Relaxed point defects in Y4Al2O9 (P21/c)

Each is one defect in a periodic cell, named by the atoms that it adds and removes. Nearby atoms may have rearranged, and its site needn't be the most stable one. Unless it was free, the lattice is the bulk crystal's, which may come from another functional.

Al in place of one O atom (Al17O71Y32, charge +5), loosely relaxed in r2SCAN:
120
Lattice="-3.8337 0 -10.5588 7.373 -10.4701 0.0005 -7.373 -10.4701 -0.0005" pbc="T T T"
O -4.386 -2.837 -10.394
O -4.421 -13.174 -10.309
O -1.261 -13.204 -10.17
O -8.711 -13.366 -10.148
Y 0.78 -11.845 -10.005
Y -6.518 -11.797 -9.884
Y -2.874 -1.307 -9.778
O 2.548 -10.443 -9.612
Y -2.939 -11.694 -9.511
O -8.335 -10.548 -9.497
Al -2.721 -17.598 -9.282
O -0.911 -10.502 -9.323
O -4.797 -10.396 -9.313
O -8.449 -7.733 -9.323
Al -6.831 -7.035 -9.335
O -1.003 -7.677 -9.187
Al 0.675 -7.137 -9.242
Al -2.656 -7.084 -9.09
O -2.817 -15.917 -8.845
O -6.671 -5.367 -8.841
O -6.598 -15.969 -8.64
O -2.868 -5.454 -8.598
Y -4.683 -14.685 -8.502
Y -4.709 -4.16 -8.524
Y -1.103 -14.527 -8.323
Y -1.103 -4.045 -8.233
O -6.399 -13.216 -8.107
O 1.097 -13.043 -8.133
O -6.232 -7.973 -7.975
O -3.117 -2.742 -7.938
O -3.185 -18.451 -7.789
O -3.181 -13.257 -7.849
O 1.167 -8.067 -7.814
Y 2.753 -9.6 -7.662
Y -8.317 -9.337 -7.593
Y -1.086 -9.28 -7.557
O -3.014 -8.033 -7.636
Y -4.785 -9.471 -7.217
O 4.625 -10.677 -7.11
O -2.787 -10.699 -7.014
O -6.652 -10.671 -6.811
O 0.776 -10.618 -6.694
O -1.001 -12.948 -6.553
Al -6.765 -12.395 -6.585
Al 0.635 -12.397 -6.587
Al -2.648 -12.353 -6.45
Al -2.635 -1.851 -6.513
O -4.618 -15.71 -6.373
O -1.017 -15.676 -6.429
O -1.058 -5.396 -6.359
O -4.781 -5.002 -6.399
O -1.027 -2.567 -6.395
Y 0.859 -6.355 -6.297
Y -6.533 -6.444 -6.194
Y -2.734 -16.926 -6.104
Y -3.086 -6.349 -6.062
O -0.805 -18.441 -5.759
O -4.981 -7.888 -5.506
O -0.079 -8.328 -5.4
O -6.166 -13.016 -5.068
Al 0.578 -9.955 -5.11
O 1.051 -12.809 -4.947
O -3.219 -2.25 -4.924
O -3.002 -12.953 -4.844
O -3.078 -18.741 -4.585
Y -0.964 -14.329 -4.614
Y -0.878 -4.024 -4.543
Y 2.616 -14.348 -4.392
Y -4.66 -14.508 -4.341
O -2.704 -7.93 -4.284
Al -1.327 -19.075 -4.219
O 0.874 -5.429 -4.186
O -2.844 -5.087 -4.174
O -2.721 -15.738 -4.131
O 0.79 -15.716 -4.143
O 2.019 -10.039 -4.135
O -0.77 -10.333 -3.986
Al -1.147 -8.564 -3.972
Al -4.359 -8.549 -4.023
O -4.496 -10.265 -3.796
O -8.419 -10.222 -3.59
Al 2.994 -8.746 -3.643
Y -6.404 -11.418 -3.345
Y 4.707 -11.772 -3.038
Y -2.914 -11.674 -2.983
O -0.724 -2.45 -2.861
O -0.949 -18.102 -2.79
Y 0.856 -11.641 -2.795
O -0.815 -12.984 -2.741
O -4.893 -12.871 -2.613
O 2.545 -12.893 -2.578
O -0.692 -7.813 -2.51
O -4.765 -7.716 -2.528
O 2.656 -7.741 -2.343
Y -2.8 -6.342 -2.294
Y -2.708 -16.736 -2.135
Y 0.847 -16.728 -2.138
Y 0.864 -6.267 -2.053
O -0.964 -5.031 -1.856
O 2.76 -4.997 -1.795
O 2.757 -15.509 -1.693
O -0.975 -15.538 -1.47
O 4.351 -10.328 -1.378
Al -1.074 -3.373 -1.387
Al 2.987 -13.866 -1.181
Al -4.452 -13.829 -1.206
Al -1.167 -13.839 -1.244
O 4.648 -13.272 -1.237
O -2.804 -13.242 -1.154
O -6.4 -10.499 -1.228
O -2.706 -10.349 -1.203
Y -0.915 -19.673 -1.069
O 0.955 -10.434 -0.967
Y -4.63 -9.11 -0.694
Y -0.922 -9.073 -0.604
Y 2.736 -9.044 -0.475
O -2.575 -7.551 -0.39
O 0.619 -18.182 -0.305
O 4.857 -7.677 -0.304
O 0.696 -7.577 -0.121

Al in place of one O atom (Al17O71Y32, charge -1), loosely relaxed in r2SCAN:
120
Lattice="-3.8337 0 -10.5588 7.373 -10.4701 0.0005 -7.373 -10.4701 -0.0005" pbc="T T T"
O -4.366 -2.852 -10.359
O -4.494 -13.259 -10.313
O -8.635 -13.324 -10.131
O -1.351 -13.297 -10.148
Y -6.583 -11.832 -9.881
Y 0.807 -11.749 -9.788
Y -2.889 -1.311 -9.712
Y -2.998 -11.742 -9.633
O 2.673 -10.47 -9.55
O -1.088 -10.563 -9.515
O -8.384 -10.547 -9.397
O -4.855 -10.423 -9.392
O -1.018 -7.74 -9.403
Al -6.788 -7.09 -9.357
Al 0.617 -7.076 -9.381
O -8.419 -7.731 -9.291
Al -2.665 -7.139 -9.261
Al -2.672 -17.567 -9.224
O -6.672 -15.847 -8.962
O -2.814 -15.878 -8.91
O -2.796 -5.456 -8.856
O -6.643 -5.421 -8.89
Y -4.711 -14.73 -8.501
Y -4.686 -4.235 -8.528
Y -1.065 -14.518 -8.294
Y -1.064 -4.117 -8.254
O 1.029 -13.269 -8.079
O -6.358 -13.221 -8.066
O 1.21 -7.899 -7.951
O -6.252 -7.979 -7.944
O -3.156 -2.769 -7.885
O -3.199 -13.277 -7.849
O -3.054 -8.005 -7.76
O -3.062 -18.39 -7.705
Y -1.082 -9.326 -7.723
Y 2.767 -9.474 -7.603
Y -8.335 -9.316 -7.542
O 0.696 -10.698 -7.389
Y -4.768 -9.474 -7.324
O -2.835 -10.69 -7.067
O 4.646 -10.676 -7.051
O -6.636 -10.655 -6.834
Al -6.759 -12.369 -6.585
Al 0.642 -12.296 -6.627
O -1.017 -12.889 -6.524
Al -2.673 -12.332 -6.477
O -1.019 -2.543 -6.453
Al -2.648 -1.855 -6.478
O -4.659 -15.719 -6.359
O -1.014 -15.722 -6.421
O -1.023 -5.414 -6.386
O -4.673 -5.158 -6.417
Y -6.499 -6.481 -6.154
Y 0.904 -6.529 -6.065
Y -2.961 -6.516 -6.005
Y -2.781 -16.943 -5.948
O -0.805 -18.477 -5.68
O -0.506 -8.402 -5.716
O -4.963 -7.969 -5.51
Al 1.051 -9.483 -5.329
O 1.117 -12.988 -5.089
O -6.196 -12.936 -5.044
O -3.061 -12.872 -4.862
O -3.096 -2.358 -4.864
Y -0.906 -14.291 -4.627
Y -0.953 -3.918 -4.571
Y 2.658 -14.397 -4.354
Y -4.692 -14.443 -4.302
O -2.693 -8.014 -4.256
O -2.978 -18.414 -4.182
O 0.828 -15.767 -4.155
O -2.802 -5.153 -4.181
Al -1.321 -19.051 -4.106
O -2.715 -15.59 -4.133
O 0.8 -5.237 -4.141
Al -1.033 -8.692 -3.987
Al -4.343 -8.591 -4.001
O -4.573 -10.288 -3.753
Al 2.709 -8.495 -3.809
O -8.459 -10.222 -3.552
Y -6.469 -11.424 -3.273
Y 0.881 -11.391 -3.152
O -1.228 -10.23 -3.145
O 2.883 -10.119 -3.052
Y -2.909 -11.629 -2.954
Y 4.506 -11.612 -2.936
O -0.744 -12.969 -2.813
O -0.768 -2.454 -2.826
O -0.748 -18.134 -2.724
O -4.973 -12.874 -2.571
O 2.46 -12.915 -2.602
O -0.81 -7.626 -2.597
O -4.763 -7.738 -2.513
Y -2.73 -6.392 -2.308
Y -2.74 -16.833 -2.245
O 2.68 -7.58 -2.243
Y 0.868 -16.718 -2.095
Y 0.857 -6.288 -2.096
O 2.777 -4.959 -1.834
O 2.785 -15.489 -1.733
O -1.017 -5.022 -1.714
O -0.955 -15.524 -1.583
Al -1.142 -13.827 -1.331
Al -1.148 -3.339 -1.345
Al -4.436 -13.825 -1.204
Al 2.948 -13.833 -1.187
O -2.788 -13.236 -1.226
O -6.383 -10.518 -1.178
O 4.591 -13.215 -1.145
O -2.938 -10.436 -1.055
Y -0.88 -19.679 -0.962
O 0.854 -10.566 -1.045
O 4.643 -10.437 -1.032
Y -0.979 -9.233 -0.91
Y 2.722 -9.276 -0.811
Y -4.655 -9.11 -0.639
O -2.601 -7.659 -0.407
O 4.98 -7.619 -0.385
O 0.675 -18.17 -0.233
O 0.545 -7.685 -0.218

Al in place of one O atom (Al17O71Y32, charge -3), loosely relaxed in r2SCAN:
120
Lattice="-3.8337 0 -10.5588 7.373 -10.4701 0.0005 -7.373 -10.4701 -0.0005" pbc="T T T"
O -4.469 -13.293 -10.323
O -4.407 -2.773 -10.33
O -1.326 -13.299 -10.15
O -8.65 -13.247 -10.171
Y -6.562 -11.828 -9.895
Y 0.828 -11.749 -9.762
Y -2.977 -11.731 -9.668
O 2.717 -10.392 -9.579
Y -2.896 -1.259 -9.628
O -1.151 -10.501 -9.513
Al 0.692 -6.947 -9.453
O -8.338 -10.532 -9.404
O -4.838 -10.425 -9.411
O -8.438 -7.722 -9.368
Al -6.8 -7.099 -9.367
O -6.725 -15.673 -9.253
Al -2.707 -17.587 -9.175
Al -2.557 -7.155 -9.221
O -0.871 -7.677 -9.075
O -2.767 -5.438 -9.028
O -6.646 -5.431 -8.927
O -2.796 -15.906 -8.775
Y -4.725 -14.764 -8.484
Y -4.674 -4.278 -8.543
Y -1.02 -14.493 -8.277
Y -1.082 -4.085 -8.319
O 1.764 -7.422 -8.172
O -6.334 -13.198 -8.065
O 1.052 -13.354 -8.04
O -3.194 -13.263 -7.855
O -6.304 -7.98 -7.935
O -3.146 -2.821 -7.886
O 0.749 -10.834 -7.754
O -3.16 -7.962 -7.789
O -2.926 -18.458 -7.643
Y 2.697 -9.402 -7.621
Y -1.021 -9.389 -7.511
Y -8.336 -9.306 -7.547
Y -4.754 -9.453 -7.349
O -2.747 -0.246 -7.209
O -2.862 -10.668 -6.962
O -6.613 -10.632 -6.819
Al -6.747 -12.342 -6.593
Al 0.715 -12.23 -6.639
O -0.985 -12.826 -6.54
Al -2.662 -12.331 -6.475
O -1.006 -5.256 -6.457
O -1.017 -2.455 -6.476
Al -2.671 -1.844 -6.503
O -0.971 -15.709 -6.413
O -4.662 -5.161 -6.428
O -4.666 -15.691 -6.328
Y 0.821 -6.6 -6.131
Y -6.465 -6.487 -6.143
Y -2.769 -16.909 -6.005
Y -2.891 -6.602 -5.914
O -1.114 -7.841 -5.768
O -0.74 -18.489 -5.663
O -4.934 -7.986 -5.48
Al 1.102 -9.462 -5.376
O 1.104 -13.043 -5.098
O -6.207 -12.95 -5.052
O -3.037 -12.894 -4.863
O -3.083 -2.353 -4.877
Y -0.875 -14.272 -4.644
Y -0.919 -3.901 -4.645
Y 2.679 -14.414 -4.4
Y -4.698 -14.47 -4.329
O -2.952 -18.443 -4.235
O -2.71 -15.601 -4.165
Al -1.294 -19.064 -4.112
O 0.851 -15.782 -4.14
Al -1.033 -8.622 -4.075
O 0.804 -5.285 -4.132
O -2.751 -5.137 -4.138
O -2.783 -7.996 -3.961
Al -4.413 -8.595 -3.925
Al 2.795 -8.657 -3.843
O -4.597 -10.301 -3.716
O -8.452 -10.243 -3.557
Y -6.467 -11.446 -3.243
Y 0.913 -11.394 -3.209
O -1.202 -10.187 -3.166
Y -2.877 -11.602 -2.976
Y 4.534 -11.664 -2.903
O 2.935 -10.177 -2.917
O -0.729 -12.96 -2.819
O -0.735 -2.503 -2.808
O -0.768 -18.139 -2.718
O 2.446 -12.962 -2.616
O -4.954 -12.889 -2.597
O -0.718 -7.614 -2.605
O -4.905 -7.767 -2.45
O 2.637 -7.596 -2.39
Y -2.771 -16.85 -2.306
Y -2.699 -6.395 -2.27
Y 0.842 -16.714 -2.069
Y 0.884 -6.262 -2.043
O 2.803 -4.956 -1.827
O 2.78 -15.534 -1.675
O -0.997 -15.527 -1.614
O -0.983 -5.057 -1.559
Al -1.142 -13.829 -1.34
Al -1.132 -3.353 -1.31
Al 2.946 -13.861 -1.191
Al -4.417 -13.81 -1.213
O 4.591 -13.272 -1.192
O -2.775 -13.204 -1.242
O -6.379 -10.509 -1.171
O 0.851 -10.602 -1.089
O -2.913 -10.424 -1.072
O 4.687 -10.483 -1.007
Y -0.926 -9.24 -0.97
Y -0.89 -19.675 -0.942
Y 2.753 -9.246 -0.787
Y -4.648 -9.134 -0.642
O 4.796 -7.676 -0.467
O -2.539 -7.677 -0.397
O 0.571 -18.119 -0.182
O 0.789 -7.784 -0.219

Al in place of one O atom (Al17O71Y32, charge +2, atomic moments summing to 0.5 μB), relaxed in r2SCAN:
120
Lattice="-3.8337 0 -10.5588 7.373 -10.4701 0.0005 -7.373 -10.4701 -0.0005" pbc="T T T"
O -4.424 -2.826 -10.366
O -4.429 -13.229 -10.34
O -8.684 -13.358 -10.165
O -1.253 -13.261 -10.132
Y 0.86 -11.879 -9.938
Y -6.523 -11.803 -9.91
Y -2.877 -1.305 -9.75
Y -2.932 -11.72 -9.597
O -8.338 -10.554 -9.452
O -0.933 -10.561 -9.438
O 2.66 -10.45 -9.449
O -4.811 -10.406 -9.358
O -1.068 -7.727 -9.42
Al 0.591 -7.137 -9.366
O -8.438 -7.731 -9.276
Al -6.819 -7.042 -9.335
Al -2.694 -17.57 -9.234
Al -2.681 -7.075 -9.195
O -2.809 -15.879 -8.892
O -6.655 -5.376 -8.833
O -6.632 -15.968 -8.74
O -2.824 -5.428 -8.687
Y -4.685 -14.696 -8.518
Y -4.69 -4.179 -8.493
Y -1.098 -14.525 -8.277
Y -1.08 -4.059 -8.249
O -6.369 -13.205 -8.118
O 1.1 -13.089 -8.046
O -6.235 -7.97 -7.968
O -3.171 -13.257 -7.868
O 1.083 -8.064 -7.938
O -3.131 -2.717 -7.903
O -3.156 -18.411 -7.746
Y -1.095 -9.275 -7.71
O -3.029 -8.002 -7.714
Y -8.319 -9.33 -7.552
Y 2.743 -9.512 -7.523
Y -4.769 -9.466 -7.272
O -2.799 -10.69 -7.074
O 4.626 -10.635 -6.955
O -6.629 -10.655 -6.847
O 0.704 -10.56 -6.713
Al -6.745 -12.371 -6.608
Al 0.619 -12.332 -6.553
O -1.007 -12.934 -6.507
Al -2.653 -12.332 -6.475
O -1.005 -2.534 -6.451
Al -2.625 -1.841 -6.47
O -4.641 -15.664 -6.404
O -1.04 -15.71 -6.401
O -1.062 -5.362 -6.385
O -4.727 -5.088 -6.405
Y 0.876 -6.406 -6.281
Y -6.538 -6.464 -6.175
Y -2.797 -16.964 -5.991
Y -3.019 -6.418 -6.044
O -0.813 -18.472 -5.717
O -0.485 -8.239 -5.614
O -5.029 -7.953 -5.52
Al 0.642 -9.62 -5.191
O -6.177 -12.957 -5.073
O 1.135 -12.862 -4.993
O -3.046 -12.906 -4.872
O -3.099 -2.353 -4.869
Y -0.951 -14.328 -4.583
Y -0.939 -3.952 -4.574
Y -4.698 -14.473 -4.36
Y 2.646 -14.383 -4.387
O -2.996 -18.543 -4.279
O -2.746 -15.646 -4.154
O -2.837 -7.907 -4.211
O 0.817 -5.343 -4.206
O -2.827 -5.131 -4.165
Al -1.306 -19.086 -4.146
O 0.813 -15.737 -4.148
O -0.782 -10.252 -4.04
Al -4.461 -8.565 -3.997
Al -1.272 -8.557 -4.036
Al 2.766 -8.724 -3.902
O -4.533 -10.282 -3.782
O -8.402 -10.254 -3.592
Y -6.43 -11.439 -3.302
Y -2.896 -11.66 -3.008
Y 4.622 -11.668 -2.963
Y 0.99 -11.514 -3.001
O 2.947 -10.256 -3.033
O -0.793 -12.892 -2.793
O -0.693 -2.485 -2.828
O -0.806 -18.148 -2.74
O 2.435 -13.044 -2.557
O -4.883 -12.879 -2.621
O -0.762 -7.782 -2.591
O -4.851 -7.75 -2.496
O 2.539 -7.696 -2.442
Y -2.785 -16.872 -2.302
Y -2.799 -6.366 -2.279
Y 0.824 -16.715 -2.095
Y 0.846 -6.274 -2.091
O -1.017 -5.057 -1.763
O 2.767 -5.001 -1.814
O 2.783 -15.589 -1.593
O -1.029 -15.507 -1.642
Al -1.111 -3.382 -1.37
Al -1.151 -13.811 -1.327
Al -4.423 -13.842 -1.224
O 4.613 -13.286 -1.228
O -2.79 -13.209 -1.192
O -6.365 -10.52 -1.178
O -2.755 -10.35 -1.204
Al 2.972 -13.917 -1.149
O 4.719 -10.471 -1.061
Y -0.843 -19.674 -0.965
O 0.891 -10.477 -1.005
Y 2.853 -9.266 -0.807
Y -4.618 -9.095 -0.659
Y -0.912 -9.098 -0.683
O 4.869 -7.673 -0.411
O -2.626 -7.609 -0.39
O 0.643 -18.15 -0.242
O 0.473 -7.479 -0.161

Al in place of one O atom (Al17O71Y32, charge +4, atomic moments summing to 0.4 μB), relaxed in r2SCAN:
120
Lattice="-3.8337 0 -10.5588 7.373 -10.4701 0.0005 -7.373 -10.4701 -0.0005" pbc="T T T"
O -4.38 -2.837 -10.386
O -4.423 -13.192 -10.317
O -1.258 -13.223 -10.163
O -8.693 -13.367 -10.135
Y 0.804 -11.843 -9.988
Y -6.515 -11.8 -9.882
Y -2.867 -1.308 -9.741
Y -2.93 -11.703 -9.54
O -8.324 -10.548 -9.481
O 2.585 -10.447 -9.548
O -0.923 -10.521 -9.359
Al -2.708 -17.596 -9.26
O -4.79 -10.398 -9.331
O -8.438 -7.732 -9.313
O -1.017 -7.694 -9.261
Al 0.657 -7.139 -9.275
Al -6.819 -7.038 -9.336
Al -2.659 -7.087 -9.122
O -2.811 -15.906 -8.875
O -6.663 -5.369 -8.844
O -6.595 -15.974 -8.668
O -2.849 -5.454 -8.62
Y -4.681 -14.695 -8.5
Y -4.699 -4.169 -8.512
Y -1.101 -14.532 -8.312
Y -1.08 -4.067 -8.224
O -6.386 -13.216 -8.103
O 1.108 -13.06 -8.104
O -6.226 -7.972 -7.973
O -3.174 -13.255 -7.858
O 1.143 -8.079 -7.854
O -3.11 -2.755 -7.918
O -3.16 -18.444 -7.764
O -3.017 -8.026 -7.66
Y 2.755 -9.574 -7.603
Y -8.309 -9.332 -7.58
Y -1.093 -9.28 -7.608
Y -4.775 -9.471 -7.234
O 4.637 -10.682 -7.094
O -2.791 -10.695 -7.02
O -6.64 -10.67 -6.829
O 0.766 -10.617 -6.683
Al -6.755 -12.389 -6.586
Al 0.638 -12.394 -6.571
O -1.001 -12.946 -6.548
Al -2.647 -12.348 -6.459
Al -2.628 -1.857 -6.498
O -4.612 -15.681 -6.381
O -1.024 -15.696 -6.42
O -1.039 -5.407 -6.353
O -4.758 -5.03 -6.389
O -1.015 -2.565 -6.396
Y 0.899 -6.407 -6.26
Y -6.527 -6.455 -6.179
Y -2.751 -16.952 -6.05
Y -3.06 -6.372 -6.053
O -0.777 -18.467 -5.734
O -0.289 -8.335 -5.499
O -4.991 -7.919 -5.505
O -6.157 -12.989 -5.062
Al 0.565 -9.863 -5.133
O 1.056 -12.865 -4.951
O -3.007 -12.936 -4.85
O -3.202 -2.261 -4.907
Y -0.956 -14.331 -4.611
Y -0.884 -4.013 -4.547
O -2.996 -18.675 -4.438
Y 2.629 -14.367 -4.37
Y -4.662 -14.494 -4.349
Al -1.289 -19.082 -4.175
O -2.765 -7.911 -4.222
O 0.867 -5.383 -4.176
O -2.829 -5.098 -4.175
O -2.725 -15.709 -4.131
O 0.793 -15.729 -4.137
O 1.997 -10.002 -4.137
O -0.775 -10.321 -3.995
Al -4.407 -8.55 -3.996
Al -1.215 -8.576 -3.984
Al 2.748 -8.426 -3.98
O -4.51 -10.267 -3.762
O -8.388 -10.233 -3.56
Y -6.407 -11.433 -3.316
Y -2.918 -11.684 -2.977
Y 4.697 -11.724 -3.022
Y 0.861 -11.618 -2.853
O -0.735 -2.449 -2.856
O -0.869 -18.118 -2.755
O -0.815 -12.973 -2.748
O -4.892 -12.891 -2.603
O 2.547 -12.871 -2.574
O -0.693 -7.814 -2.546
O -4.803 -7.718 -2.501
O 2.625 -7.746 -2.396
Y -2.801 -6.342 -2.292
Y -2.727 -16.808 -2.197
Y 0.834 -16.72 -2.109
Y 0.867 -6.267 -2.058
O -0.974 -5.035 -1.836
O 2.775 -5.016 -1.771
O 2.761 -15.49 -1.721
O -1.009 -15.544 -1.503
Al -1.08 -3.372 -1.38
Al -1.174 -13.846 -1.258
Al 2.99 -13.853 -1.184
Al -4.442 -13.847 -1.193
O 4.648 -13.272 -1.23
O -2.804 -13.228 -1.156
O -6.383 -10.517 -1.197
O 4.462 -10.397 -1.249
O -2.711 -10.349 -1.205
Y -0.892 -19.69 -1.026
O 0.953 -10.45 -0.994
Y -4.627 -9.115 -0.68
Y -0.911 -9.083 -0.63
Y 2.774 -9.079 -0.569
O -2.574 -7.561 -0.393
O 0.625 -18.185 -0.272
O 4.856 -7.689 -0.335
O 0.655 -7.565 -0.142

Al in place of one O atom (Al17O71Y32, charge -2, atomic moments summing to 0.5 μB), loosely relaxed in r2SCAN:
120
Lattice="-3.8337 0 -10.5588 7.373 -10.4701 0.0005 -7.373 -10.4701 -0.0005" pbc="T T T"
O -4.474 -13.272 -10.322
O -4.383 -2.799 -10.342
O -8.63 -13.271 -10.158
O -1.341 -13.3 -10.153
Y -6.566 -11.815 -9.892
Y 0.826 -11.736 -9.772
Y -2.979 -11.726 -9.653
Y -2.887 -1.278 -9.668
O 2.72 -10.413 -9.579
O -1.126 -10.522 -9.51
O -8.357 -10.533 -9.401
O -4.838 -10.419 -9.408
Al -6.784 -7.107 -9.365
Al 0.642 -7.023 -9.416
O -8.423 -7.726 -9.334
O -0.962 -7.735 -9.274
Al -2.621 -7.151 -9.253
Al -2.681 -17.578 -9.197
O -6.675 -15.774 -9.08
O -2.762 -5.436 -9.005
O -6.628 -5.445 -8.897
O -2.804 -15.899 -8.805
Y -4.706 -14.719 -8.489
Y -4.663 -4.271 -8.538
Y -1.019 -14.505 -8.292
Y -1.068 -4.09 -8.298
O 1.043 -13.348 -8.073
O -6.337 -13.197 -8.072
O 1.4 -7.731 -8.013
O -3.187 -13.251 -7.851
O -6.275 -7.992 -7.942
O -3.146 -2.799 -7.886
O -3.114 -7.973 -7.781
O -3.005 -18.433 -7.678
O 0.764 -10.825 -7.7
Y 2.726 -9.47 -7.605
Y -1.013 -9.356 -7.596
Y -8.331 -9.308 -7.545
Y -4.746 -9.459 -7.34
O -2.735 -0.23 -7.142
O -2.819 -10.66 -7.007
O -6.614 -10.634 -6.828
Al 0.696 -12.269 -6.662
Al -6.742 -12.345 -6.594
O -0.985 -12.85 -6.539
Al -2.649 -12.316 -6.477
O -1.007 -2.478 -6.477
Al -2.65 -1.849 -6.495
O -0.969 -15.708 -6.421
O -1.006 -5.276 -6.428
O -4.627 -5.177 -6.427
O -4.665 -15.712 -6.349
Y -6.45 -6.481 -6.167
Y 0.831 -6.532 -6.091
Y -2.753 -16.909 -6.003
Y -2.85 -6.611 -5.925
O -0.987 -7.91 -5.779
O -0.764 -18.472 -5.682
O -4.944 -7.99 -5.492
Al 1.12 -9.505 -5.291
O 1.134 -13.014 -5.117
O -6.2 -12.94 -5.052
O -3.04 -12.872 -4.867
O -3.067 -2.356 -4.871
Y -0.868 -14.279 -4.647
Y -0.934 -3.884 -4.617
Y 2.69 -14.415 -4.402
Y -4.687 -14.45 -4.324
O -2.952 -18.413 -4.224
O 0.856 -15.77 -4.155
O -2.702 -15.587 -4.165
O -2.752 -5.146 -4.151
Al -1.294 -19.046 -4.117
Al -1.029 -8.643 -4.06
O 0.811 -5.26 -4.13
O -2.764 -8.007 -4.035
Al -4.403 -8.592 -3.945
Al 2.795 -8.578 -3.817
O -4.596 -10.294 -3.721
O -8.457 -10.224 -3.558
Y -6.47 -11.434 -3.254
Y 0.892 -11.408 -3.166
O -1.213 -10.193 -3.147
Y -2.892 -11.6 -2.971
O 2.907 -10.149 -2.978
Y 4.521 -11.637 -2.91
O -0.724 -12.967 -2.822
O -0.75 -2.477 -2.811
O -0.754 -18.126 -2.726
O -4.96 -12.881 -2.593
O 2.455 -12.946 -2.618
O -0.731 -7.608 -2.622
O -4.863 -7.749 -2.468
Y -2.748 -16.828 -2.284
O 2.649 -7.575 -2.338
Y -2.711 -6.401 -2.288
Y 0.858 -16.706 -2.083
Y 0.864 -6.247 -2.04
O 2.806 -4.951 -1.825
O 2.791 -15.516 -1.694
O -0.979 -15.519 -1.601
O -1.006 -5.04 -1.603
Al -1.138 -13.822 -1.339
Al -1.142 -3.341 -1.319
Al -4.417 -13.806 -1.214
Al 2.95 -13.848 -1.192
O -2.774 -13.206 -1.242
O 4.59 -13.236 -1.169
O -6.377 -10.51 -1.178
O 0.861 -10.585 -1.074
O -2.929 -10.423 -1.066
Y -0.882 -19.671 -0.956
O 4.659 -10.446 -1.017
Y -0.948 -9.233 -0.962
Y 2.729 -9.237 -0.777
Y -4.655 -9.122 -0.643
O -2.56 -7.671 -0.408
O 4.884 -7.64 -0.44
O 0.611 -18.129 -0.2
O 0.669 -7.75 -0.235

Al in place of one O atom (Al17O71Y32, charge -4, atomic moments summing to 0.5 μB), loosely relaxed in r2SCAN:
120
Lattice="-3.8337 0 -10.5588 7.373 -10.4701 0.0005 -7.373 -10.4701 -0.0005" pbc="T T T"
O -4.472 -13.266 -10.339
O -4.41 -2.77 -10.329
O -8.65 -13.244 -10.17
O -1.321 -13.293 -10.149
Y -6.561 -11.828 -9.899
Y 0.817 -11.744 -9.752
Y -2.975 -11.723 -9.659
O 2.719 -10.389 -9.579
Y -2.896 -1.259 -9.622
O -1.155 -10.491 -9.527
O -8.34 -10.528 -9.401
O -4.842 -10.413 -9.42
O -8.431 -7.714 -9.375
Al -6.795 -7.091 -9.371
Al 0.697 -6.937 -9.444
O -6.725 -15.658 -9.296
Al -2.7 -17.579 -9.177
Al -2.552 -7.153 -9.218
O -0.865 -7.658 -9.063
O -2.774 -5.437 -9.013
O -6.643 -5.424 -8.927
O -2.799 -15.889 -8.844
Y -4.729 -14.766 -8.49
Y -4.683 -4.263 -8.524
Y -1.031 -14.495 -8.263
Y -1.07 -4.097 -8.313
O 1.783 -7.393 -8.165
O -6.34 -13.19 -8.072
O 1.054 -13.33 -8.024
O -3.19 -13.259 -7.876
O -6.304 -7.972 -7.938
O -3.144 -2.813 -7.885
O 0.744 -10.814 -7.773
O -3.158 -7.959 -7.786
O -2.911 -18.447 -7.644
Y 2.691 -9.387 -7.614
Y -1.029 -9.387 -7.504
Y -8.336 -9.295 -7.545
Y -4.757 -9.446 -7.351
O -2.748 -0.237 -7.201
O -2.883 -10.681 -7.001
O -6.609 -10.628 -6.829
O -0.993 -12.852 -6.553
Al -6.748 -12.337 -6.598
Al 0.701 -12.19 -6.599
Al -2.663 -12.335 -6.487
O -0.992 -5.246 -6.453
O -1.02 -2.44 -6.477
Al -2.677 -1.838 -6.501
O -0.999 -15.736 -6.413
O -4.664 -15.569 -6.37
O -4.664 -5.166 -6.42
Y 0.906 -6.688 -6.051
Y -6.481 -6.492 -6.135
Y -2.87 -16.95 -5.947
Y -2.863 -6.593 -5.923
O -1.086 -7.827 -5.76
O -0.713 -18.527 -5.647
O -4.935 -7.99 -5.48
Al 1.041 -9.595 -5.422
O 1.088 -13.106 -5.097
O -6.211 -12.933 -5.053
O -3.042 -12.883 -4.871
O -3.09 -2.357 -4.879
Y -0.884 -14.292 -4.661
Y -0.91 -3.905 -4.659
Y 2.673 -14.427 -4.391
Y -4.704 -14.471 -4.347
O -2.91 -18.48 -4.171
Al -1.26 -19.078 -4.09
O 0.848 -15.807 -4.131
O -2.718 -15.599 -4.142
Al -1.019 -8.641 -4.079
O 0.794 -5.255 -4.096
O -2.745 -5.142 -4.139
O -2.772 -8.01 -3.975
Al -4.406 -8.595 -3.929
Al 2.755 -8.59 -3.912
O -4.594 -10.301 -3.71
O -8.431 -10.257 -3.536
Y -6.463 -11.459 -3.236
Y 0.902 -11.406 -3.225
O -1.199 -10.181 -3.123
Y -2.871 -11.608 -2.978
O 2.923 -10.152 -2.986
Y 4.52 -11.648 -2.917
O -0.742 -12.968 -2.83
O -0.734 -2.509 -2.807
O -0.731 -18.151 -2.7
O 2.444 -12.953 -2.613
O -4.952 -12.899 -2.594
O -0.714 -7.61 -2.612
O -4.885 -7.761 -2.451
O 2.623 -7.598 -2.385
Y -2.777 -16.866 -2.3
Y -2.69 -6.402 -2.279
Y 0.847 -16.715 -2.054
Y 0.885 -6.251 -2.036
O 2.806 -4.969 -1.798
O 2.785 -15.523 -1.688
O -0.992 -15.53 -1.606
O -0.994 -5.06 -1.538
Al -1.145 -13.83 -1.346
Al -1.137 -3.352 -1.309
Al 2.948 -13.853 -1.19
Al -4.415 -13.817 -1.208
O 4.59 -13.262 -1.198
O -2.777 -13.205 -1.243
O -6.372 -10.515 -1.165
O 0.857 -10.604 -1.098
O -2.922 -10.426 -1.071
O 4.673 -10.483 -1.019
Y -0.923 -9.241 -0.974
Y -0.889 -19.682 -0.937
Y 2.742 -9.26 -0.828
Y -4.65 -9.133 -0.64
O 4.807 -7.681 -0.456
O -2.532 -7.674 -0.399
O 0.583 -18.138 -0.179
O 0.788 -7.785 -0.213
